Relaxed structures: P42/mnm MoO2(100) on Pnma BaCO3(001)

8 cells of MoO2(100) on 3 of BaCO3(001), with [001] along [010]; the film is strained by −1.6% and −4.2% in the plane and +3.5% along its normal. The learned potential PET-MAD placed the film on the substrate, for up to three pairs of terminations. DFT then relaxed up to 6 Å on each side of the interface, with the rest of the substrate held and the rest of the film rigid, and the same atoms of each slab alone.

The interface (30 Ba, 30 C, 40 Mo and 170 O atoms), relaxed in r2SCAN+rVV10:
270
Lattice="5.3228 0 0 0 18.8141 0 0 0 50.4" pbc="T T F"
O 3.989 0.773 7.23
O 3.989 7.044 7.23
O 3.989 13.315 7.23
Ba 1.331 1.686 7.329
Ba 1.331 7.957 7.329
Ba 1.331 14.229 7.329
O 2.867 3.624 8.096
O 5.113 3.614 8.1
O 2.867 9.895 8.096
O 5.113 9.886 8.1
O 2.867 16.166 8.096
O 5.113 16.157 8.1
C 3.991 0.594 8.491
C 3.991 6.865 8.491
C 3.991 13.137 8.491
C 3.989 3.666 8.719
C 3.989 9.937 8.719
C 3.989 16.209 8.719
O 2.879 0.541 9.157
O 5.107 0.532 9.151
O 2.879 6.813 9.157
O 5.107 6.804 9.151
O 2.879 13.084 9.157
O 5.107 13.075 9.151
O 3.988 3.779 10.015
O 3.988 10.05 10.015
O 3.988 16.322 10.015
Ba 1.329 4.746 10.129
Ba 1.329 11.017 10.129
Ba 1.329 17.288 10.129
Ba 3.993 1.553 11.597
Ba 3.993 7.824 11.597
Ba 3.993 14.096 11.597
O 1.33 2.549 11.751
O 1.33 8.821 11.751
O 1.33 15.092 11.751
O 0.21 5.743 12.496
O 2.452 5.743 12.496
O 0.21 12.015 12.496
O 2.452 12.015 12.496
O 0.21 18.286 12.496
O 2.452 18.286 12.496
C 1.331 2.607 13.038
C 1.331 8.878 13.038
C 1.331 15.149 13.038
C 1.331 5.742 13.144
C 1.331 12.014 13.144
C 1.331 18.285 13.144
O 0.21 2.608 13.686
O 2.452 2.608 13.686
O 0.21 8.879 13.686
O 2.452 8.879 13.686
O 0.21 15.15 13.686
O 2.452 15.15 13.686
O 1.331 5.693 14.438
O 1.331 11.965 14.438
O 1.331 18.236 14.438
Ba 3.992 4.678 14.573
Ba 3.992 10.949 14.573
Ba 3.992 17.221 14.573
Ba 1.331 1.593 16.069
Ba 1.331 7.865 16.069
Ba 1.331 14.136 16.069
O 3.992 0.578 16.204
O 3.992 6.849 16.204
O 3.992 13.121 16.204
O 2.871 3.664 16.955
O 5.113 3.664 16.955
O 2.871 9.935 16.955
O 5.113 9.935 16.955
O 2.871 16.207 16.955
O 5.113 16.207 16.955
C 3.992 0.529 17.497
C 3.992 6.8 17.497
C 3.992 13.072 17.497
C 3.992 3.665 17.604
C 3.992 9.936 17.604
C 3.992 16.207 17.604
O 2.871 0.528 18.146
O 5.113 0.528 18.146
O 2.871 6.8 18.146
O 5.113 6.8 18.146
O 2.871 13.071 18.146
O 5.113 13.071 18.146
O 3.992 3.714 18.897
O 3.992 9.985 18.897
O 3.992 16.256 18.897
Ba 1.331 4.729 19.032
Ba 1.331 11.001 19.032
Ba 1.331 17.272 19.032
Ba 3.992 1.542 20.528
Ba 3.992 7.814 20.528
Ba 3.992 14.085 20.528
O 1.331 2.558 20.663
O 1.331 8.829 20.663
O 1.331 15.1 20.663
O 0.21 5.743 21.415
O 2.452 5.743 21.415
O 0.21 12.015 21.415
O 2.452 12.015 21.415
O 0.21 18.286 21.415
O 2.452 18.286 21.415
C 1.331 2.607 21.957
C 1.331 8.878 21.957
C 1.331 15.149 21.957
C 1.331 5.742 22.063
C 1.331 12.014 22.063
C 1.331 18.285 22.063
O 0.21 2.608 22.605
O 2.452 2.608 22.605
O 0.21 8.879 22.605
O 2.452 8.879 22.605
O 0.21 15.15 22.605
O 2.452 15.15 22.605
O 1.331 11.959 23.35
O 1.33 18.235 23.349
O 1.331 5.705 23.35
Ba 3.991 4.689 23.506
Ba 3.991 10.938 23.53
Ba 3.991 17.228 23.501
Ba 1.328 1.605 24.975
Ba 1.329 7.89 25.041
Ba 1.328 14.175 24.961
O 3.988 0.606 25.136
O 3.99 6.889 25.146
O 3.989 13.174 25.071
O 2.869 3.655 25.878
O 5.108 3.655 25.878
O 2.869 16.228 25.868
O 5.102 16.225 25.871
O 2.872 9.957 25.978
O 5.106 9.956 25.978
C 3.988 0.542 26.435
C 3.99 6.715 26.437
C 3.989 13.096 26.37
C 3.989 3.69 26.54
C 3.985 16.252 26.535
C 3.989 10.025 26.641
O 2.87 6.639 27.048
O 5.11 6.639 27.047
O 2.871 13.069 26.989
O 5.108 13.068 26.988
O 2.868 0.519 27.053
O 5.108 0.52 27.055
O 3.987 3.813 27.803
O 3.985 16.365 27.801
Ba 1.323 17.319 27.811
Ba 1.327 4.616 27.892
O 3.989 10.221 27.9
Ba 1.328 11.141 27.892
O 0.014 12.427 30.335
O 2.599 12.427 30.336
O 0.025 3.243 30.408
O 2.589 3.244 30.409
O 2.644 7.865 30.395
O 5.289 7.865 30.394
O 0.024 17.291 30.391
O 2.592 17.291 30.39
Mo 3.969 2.785 31.674
Mo 1.305 7.449 31.707
Mo 3.967 7.522 31.745
Mo 3.968 12.122 31.663
Mo 1.306 12.209 31.748
Mo 3.969 16.883 31.673
Mo 1.306 2.818 31.781
Mo 1.308 16.923 31.783
O 2.643 1.473 32.33
O 5.293 1.472 32.33
O 2.671 6.166 32.349
O 5.263 6.166 32.349
O 2.642 15.589 32.346
O 5.295 15.59 32.347
O 0.009 10.887 32.39
O 2.603 10.888 32.391
O 3.966 3.89 33.131
O 1.307 8.6 33.128
O 3.965 13.322 33.056
O 1.308 13.447 33.148
O 3.97 18.018 33.107
O 1.307 4.037 33.178
O 3.967 8.744 33.161
O 1.305 18.147 33.172
Mo 5.173 14.55 34.143
Mo 2.762 14.552 34.144
Mo 2.761 0.454 34.151
Mo 5.175 0.456 34.153
Mo 2.761 5.157 34.161
Mo 5.173 5.156 34.16
Mo 0.1 9.852 34.166
Mo 2.512 9.853 34.167
O 1.309 1.559 35.064
O 3.966 1.648 35.144
O 1.304 6.259 35.063
O 3.968 10.95 35.074
O 1.304 15.65 35.065
O 3.969 15.745 35.146
O 3.968 6.353 35.153
O 1.305 11.046 35.163
O 2.647 3.955 35.641
O 5.287 3.958 35.644
O 2.614 8.653 35.645
O 5.32 8.652 35.645
O 2.661 13.348 35.626
O 5.273 13.348 35.625
O 2.65 18.068 35.636
O 5.284 18.064 35.633
Mo 1.306 2.835 36.668
Mo 3.967 2.835 36.668
Mo 1.306 7.538 36.668
Mo 3.967 7.538 36.668
Mo 1.306 12.242 36.668
Mo 3.967 12.242 36.668
Mo 1.306 16.945 36.668
Mo 3.967 16.945 36.668
O 2.636 1.768 37.76
O 5.298 1.768 37.76
O 2.636 6.471 37.76
O 5.298 6.471 37.76
O 2.636 11.175 37.76
O 5.298 11.175 37.76
O 2.636 15.879 37.76
O 5.298 15.879 37.76
O 1.304 4.11 38.164
O 3.966 4.11 38.164
O 1.304 8.813 38.164
O 3.966 8.813 38.164
O 1.304 13.517 38.164
O 3.966 13.517 38.164
O 1.304 18.221 38.164
O 3.966 18.221 38.164
Mo 2.634 0.505 39.179
Mo 5.295 0.505 39.179
Mo 2.634 5.208 39.179
Mo 5.295 5.208 39.179
Mo 2.634 9.912 39.179
Mo 5.295 9.912 39.179
Mo 2.634 14.615 39.179
Mo 5.295 14.615 39.179
O 1.305 1.595 40.31
O 3.966 1.595 40.31
O 1.305 6.298 40.31
O 3.966 6.298 40.31
O 1.305 11.002 40.31
O 3.966 11.002 40.31
O 1.305 15.705 40.31
O 3.966 15.705 40.31
O 2.634 4.022 40.838
O 5.295 4.022 40.838
O 2.634 8.726 40.838
O 5.295 8.726 40.838
O 2.634 13.429 40.838
O 5.295 13.429 40.838
O 2.634 18.133 40.838
O 5.295 18.133 40.838
Mo 1.304 2.835 41.684
Mo 3.966 2.835 41.684
Mo 1.304 7.538 41.684
Mo 3.966 7.538 41.684
Mo 1.304 12.242 41.684
Mo 3.966 12.242 41.684
Mo 1.304 16.945 41.684
Mo 3.966 16.945 41.684
O 2.633 2.593 43.029
O 5.294 2.593 43.029
O 2.633 7.297 43.029
O 5.294 7.297 43.029
O 2.633 12 43.029
O 5.294 12 43.029
O 2.633 16.704 43.029
O 5.294 16.704 43.029

The strained slab of P42/mnm MoO2(100) alone (40 Mo and 80 O atoms), relaxed in r2SCAN+rVV10:
120
Lattice="5.3228 0 0 0 18.8141 0 0 0 25.92" pbc="T T F"
O 2.652 3.122 6.708
O 5.258 3.125 6.712
O 2.604 7.825 6.71
O 5.304 7.823 6.707
O 2.595 12.528 6.708
O 5.312 12.535 6.713
O 2.643 17.234 6.711
O 5.266 17.229 6.706
Mo 1.295 2.726 7.998
Mo 3.956 7.404 8.007
Mo 3.951 12.133 7.998
Mo 1.291 16.811 8.007
Mo 3.953 2.762 8.075
Mo 1.291 7.485 8.064
Mo 1.293 12.169 8.076
Mo 3.956 16.892 8.064
O 2.622 1.428 8.671
O 5.288 1.432 8.673
O 2.587 6.134 8.673
O 5.321 6.131 8.671
O 2.625 10.835 8.671
O 5.281 10.839 8.673
O 2.659 15.541 8.673
O 5.249 15.537 8.671
O 1.294 3.854 9.445
O 3.955 8.57 9.42
O 3.953 13.261 9.445
O 1.292 17.977 9.42
O 3.954 4.004 9.471
O 1.292 8.696 9.491
O 1.293 13.411 9.471
O 3.955 18.103 9.491
Mo 0.087 0.41 10.467
Mo 2.499 0.408 10.467
Mo 0.087 5.113 10.469
Mo 2.498 5.115 10.468
Mo 2.748 9.815 10.467
Mo 5.16 9.817 10.467
Mo 2.748 14.522 10.469
Mo 5.16 14.52 10.469
O 3.953 1.509 11.387
O 3.955 6.213 11.38
O 1.294 10.916 11.387
O 1.291 15.62 11.38
O 1.294 1.604 11.461
O 1.292 6.308 11.469
O 3.953 11.011 11.461
O 3.954 15.715 11.469
O 2.612 3.915 11.954
O 5.296 3.916 11.955
O 2.648 8.618 11.953
O 5.259 8.617 11.952
O 2.634 13.322 11.954
O 5.273 13.323 11.955
O 2.598 18.025 11.953
O 5.31 18.025 11.952
Mo 1.293 2.795 12.981
Mo 3.954 2.795 12.981
Mo 1.293 7.499 12.981
Mo 3.954 7.499 12.981
Mo 1.293 12.202 12.981
Mo 3.954 12.202 12.981
Mo 1.293 16.906 12.981
Mo 3.954 16.906 12.981
O 2.623 1.728 14.073
O 5.285 1.728 14.073
O 2.623 6.432 14.073
O 5.285 6.432 14.073
O 2.623 11.136 14.073
O 5.285 11.136 14.073
O 2.623 15.839 14.073
O 5.285 15.839 14.073
O 1.291 4.07 14.477
O 3.953 4.07 14.477
O 1.291 8.774 14.477
O 3.953 8.774 14.477
O 1.291 13.478 14.477
O 3.953 13.478 14.477
O 1.291 18.181 14.477
O 3.953 18.181 14.477
Mo 2.621 0.465 15.491
Mo 5.282 0.465 15.491
Mo 2.621 5.169 15.491
Mo 5.282 5.169 15.491
Mo 2.621 9.872 15.491
Mo 5.282 9.872 15.491
Mo 2.621 14.576 15.491
Mo 5.282 14.576 15.491
O 1.292 1.555 16.623
O 3.953 1.555 16.623
O 1.292 6.258 16.623
O 3.953 6.258 16.623
O 1.292 10.962 16.623
O 3.953 10.962 16.623
O 1.292 15.666 16.623
O 3.953 15.666 16.623
O 2.621 3.983 17.151
O 5.282 3.983 17.151
O 2.621 8.686 17.151
O 5.282 8.686 17.151
O 2.621 13.39 17.151
O 5.282 13.39 17.151
O 2.621 18.093 17.151
O 5.282 18.093 17.151
Mo 1.291 2.795 17.997
Mo 3.952 2.795 17.997
Mo 1.291 7.499 17.997
Mo 3.952 7.499 17.997
Mo 1.291 12.202 17.997
Mo 3.952 12.202 17.997
Mo 1.291 16.906 17.997
Mo 3.952 16.906 17.997
O 2.62 2.554 19.342
O 5.281 2.554 19.342
O 2.62 7.257 19.342
O 5.281 7.257 19.342
O 2.62 11.961 19.342
O 5.281 11.961 19.342
O 2.62 16.664 19.342
O 5.281 16.664 19.342
